Relaxed crystal structures

Rb3TaTe4 (Pnma), relaxed in r2SCAN+rVV10:
{"group": "Pnma", "cell": {"a": 10.542, "b": 12.053, "c": 10.487}, "sites": [["Rb", "8d", 0.9509, 0.0443, 0.2955], ["Rb", "4c", 0.1315, 0.25, 0.9007], ["Ta", "4c", 0.2125, 0.25, 0.48], ["Te", "4c", 0.9835, 0.25, 0.5769], ["Te", "4c", 0.1966, 0.25, 0.2329], ["Te", "8d", 0.3321, 0.0713, 0.5504]]}

Li3TaTe4 (I-42m), relaxed in r2SCAN+rVV10:
{"group": "I-42m", "cell": {"a": 6.392, "c": 12.348}, "sites": [["Ta", "2a", 0, 0, 0], ["Li", "2b", 0, 0, 0.5], ["Li", "4d", 0, 0.5, 0.25], ["Te", "8i", 0.2361, 0.2361, 0.1213]]}

Cs3VTe4 (Pnma), relaxed in r2SCAN+rVV10:
{"group": "Pnma", "cell": {"a": 10.672, "b": 12.387, "c": 10.647}, "sites": [["Cs", "8d", 0.959, 0.0383, 0.2963], ["Cs", "4c", 0.1437, 0.25, 0.8965], ["V", "4c", 0.2183, 0.25, 0.4746], ["Te", "4c", 0.0004, 0.25, 0.563], ["Te", "4c", 0.2083, 0.25, 0.2416], ["Te", "8d", 0.3291, 0.0833, 0.5437]]}

Cs3VTe4 (Pnma), relaxed in PBEsol:
{"group": "Pnma", "cell": {"a": 10.57, "b": 12.255, "c": 10.614}, "sites": [["Cs", "8d", 0.9565, 0.0397, 0.2972], ["Cs", "4c", 0.1436, 0.25, 0.9006], ["V", "4c", 0.2214, 0.25, 0.4759], ["Te", "4c", 0.0029, 0.25, 0.5655], ["Te", "4c", 0.2084, 0.25, 0.2429], ["Te", "8d", 0.3337, 0.0822, 0.5435]]}

Rb3SbTe4 (I-43m), relaxed in r2SCAN+rVV10:
{"group": "I-43m", "cell": {"a": 8.708}, "sites": [["Sb", "2a", 0, 0, 0], ["Rb", "6b", 0, 0.5, 0.5], ["Te", "8c", 0.1824, 0.1824, 0.1824]]}

RbK3Te4 (Pmm2), relaxed in r2SCAN+rVV10:
{"group": "Pmm2", "cell": {"a": 6.678, "b": 5.358, "c": 9.94}, "sites": [["Rb", "1b", 0, 0.5, 0.255], ["K", "1b", 0, 0.5, 0.8604], ["K", "1c", 0.5, 0, 0.3609], ["K", "1c", 0.5, 0, 0.7535], ["Te", "2e", 0.2105, 0, 1.052], ["Te", "2f", 0.2906, 0.5, 0.5617]]}

CsGa3Te4 (Cmmm), relaxed in r2SCAN+rVV10:
{"group": "Cmmm", "cell": {"a": 23.798, "b": 11.04, "c": 4.166}, "sites": [["Cs", "4h", 0.4143, 0, 0.5], ["Ga", "8p", 0.0853, 0.1115, 0], ["Ga", "4h", 0.217, 0, 0.5], ["Te", "4i", 0, 0.2617, 0], ["Te", "8q", 0.1489, 0.1883, 0.5], ["Te", "4g", 0.2817, 0, 0]]}

Tl3TaTe4 (Pnma), relaxed in r2SCAN+rVV10:
{"group": "Pnma", "cell": {"a": 9.987, "b": 11.503, "c": 10.287}, "sites": [["Tl", "8d", 0.928, 0.0464, 0.2904], ["Tl", "4c", 0.066, 0.25, 0.8922], ["Ta", "4c", 0.1897, 0.25, 0.4667], ["Te", "4c", 0.9555, 0.25, 0.577], ["Te", "4c", 0.1759, 0.25, 0.2134], ["Te", "8d", 0.3252, 0.0664, 0.5339]]}

In3TaTe4 (Pnma), relaxed in r2SCAN+rVV10:
{"group": "Pnma", "cell": {"a": 9.704, "b": 11.388, "c": 10.361}, "sites": [["In", "8d", 0.9103, 0.0501, 0.2856], ["In", "4c", 0.0463, 0.25, 0.8869], ["Ta", "4c", 0.1717, 0.25, 0.4588], ["Te", "4c", 0.9412, 0.25, 0.5855], ["Te", "4c", 0.1719, 0.25, 0.2052], ["Te", "8d", 0.3197, 0.0686, 0.524]]}
